Relaxed surfaces of Sc2IrIn (Fm-3m)

Miller indices refer to the conventional cell with roughly a = 6.7 Å. A slab's termination, or an adsorbate's site, needn't be the most stable one. Unless it was free, the lattice is the bulk crystal's, which may come from another functional.

A (100) slab (10 In, 10 Ir and 20 Sc atoms), relaxed in r2SCAN:
40
Lattice="6.7316 0 0 0 6.7316 0 0 0 31.7291" pbc="T T F"
In 4.293 1.005 8.025
Sc 1.318 2.104 7.951
In 5.813 4.371 8.025
Sc 2.056 5.47 7.951
Ir 0.158 0.098 9.309
Ir 3.216 3.464 9.309
Sc 5.645 2.284 10.409
Sc 4.461 5.65 10.409
Sc 2.103 1.307 10.78
Sc 1.271 4.672 10.78
In 6.535 0.084 12.286
In 3.57 3.45 12.286
Ir 6.724 3.291 12.712
Ir 3.382 6.657 12.712
Sc 1.712 1.673 14.078
Sc 1.662 5.039 14.078
Sc 5.032 1.703 14.2
Sc 5.073 5.069 14.2
In 0.092 3.351 15.849
Ir 3.362 3.351 15.849
Ir 0.012 6.717 15.849
In 3.282 6.717 15.849
Sc 5.073 1.633 17.498
Sc 5.032 4.999 17.498
Sc 1.662 1.663 17.62
Sc 1.712 5.028 17.62
Ir 3.382 0.045 18.986
Ir 6.724 3.411 18.986
In 3.57 3.251 19.412
In 6.535 6.617 19.412
Sc 1.271 2.029 20.918
Sc 2.103 5.395 20.918
Sc 4.461 1.052 21.289
Sc 5.645 4.417 21.289
Ir 3.216 3.238 22.388
Ir 0.158 6.604 22.388
Sc 2.056 1.231 23.747
In 5.813 2.331 23.673
Sc 1.318 4.597 23.747
In 4.293 5.697 23.673

A (100) slab (5 In, 5 Ir and 10 Sc atoms), relaxed in r2SCAN with the first 8 atoms held:
20
Lattice="4.76 0 0 0 4.76 0 0 0 30.0462" pbc="T T F"
Ir 0 0 12.499
In 2.38 2.38 12.499
Sc 2.38 0 14.182
Sc 0 2.38 14.182
In 0 0 15.865
Ir 2.38 2.38 15.865
Sc 2.38 0 17.547
Sc 0 2.38 17.547
Sc 2.38 0 7.5
Sc 0 2.38 7.5
Ir 2.38 2.38 8.975
In 0 0 9.1
Sc 2.38 0 10.817
Sc 0 2.38 10.817
Ir 0 0 19.111
In 2.38 2.38 19.238
Sc 2.38 0 20.96
Sc 0 2.38 20.96
Ir 2.38 2.38 22.155
In 0 0 22.897

A (110) slab (14 In, 14 Ir and 28 Sc atoms), relaxed in r2SCAN:
56
Lattice="6.7316 0 0 0 9.52 0 0 0 29.1799" pbc="T T F"
In 2.539 4.894 6.451
Sc 1.39 7.642 6.917
In 3.81 0.1 7.005
Sc 1.314 2.092 7.021
Sc 4.714 2.93 7.477
Sc 4.793 6.75 7.53
Ir 0.034 4.698 7.794
Ir 6.538 9.504 7.802
Sc 1.993 4.639 9.492
In 0.252 7.088 9.522
Sc 1.862 0.037 9.619
In 6.705 2.345 9.579
Ir 3.444 7.099 9.938
Sc 5.092 9.414 9.864
Ir 3.561 2.348 9.964
Sc 5.191 4.787 9.962
Sc 1.679 2.358 12.07
Sc 1.683 7.1 12.114
Sc 5.129 7.123 12.137
Sc 5.129 2.333 12.192
In 3.341 4.72 12.168
In 3.337 9.496 12.172
Ir 0.038 4.732 12.33
Ir 0.068 9.479 12.289
Ir 3.385 2.337 14.56
In 0.12 2.362 14.56
Sc 5.071 4.718 14.56
Sc 1.72 4.755 14.56
In 0.031 7.107 14.559
Ir 3.39 7.14 14.56
Sc 1.703 9.473 14.559
Sc 5.078 9.506 14.559
Ir 0.039 4.732 16.791
Ir 0.069 9.48 16.832
Sc 5.129 2.334 16.927
In 3.337 9.496 16.946
Sc 1.68 2.359 17.049
In 3.342 4.721 16.951
Sc 1.684 7.101 17.004
Sc 5.128 7.124 16.981
Ir 3.56 2.35 19.156
Sc 5.189 4.787 19.158
Ir 3.445 7.101 19.18
Sc 5.091 9.417 19.256
Sc 1.86 0.036 19.498
In 6.707 2.347 19.539
Sc 1.991 4.643 19.626
In 0.247 7.09 19.593
Ir 0.035 4.702 21.325
Ir 6.538 9.506 21.316
Sc 4.717 2.928 21.642
Sc 4.792 6.75 21.59
In 3.809 0.099 22.114
Sc 1.316 2.09 22.097
Sc 1.389 7.637 22.197
In 2.541 4.89 22.667
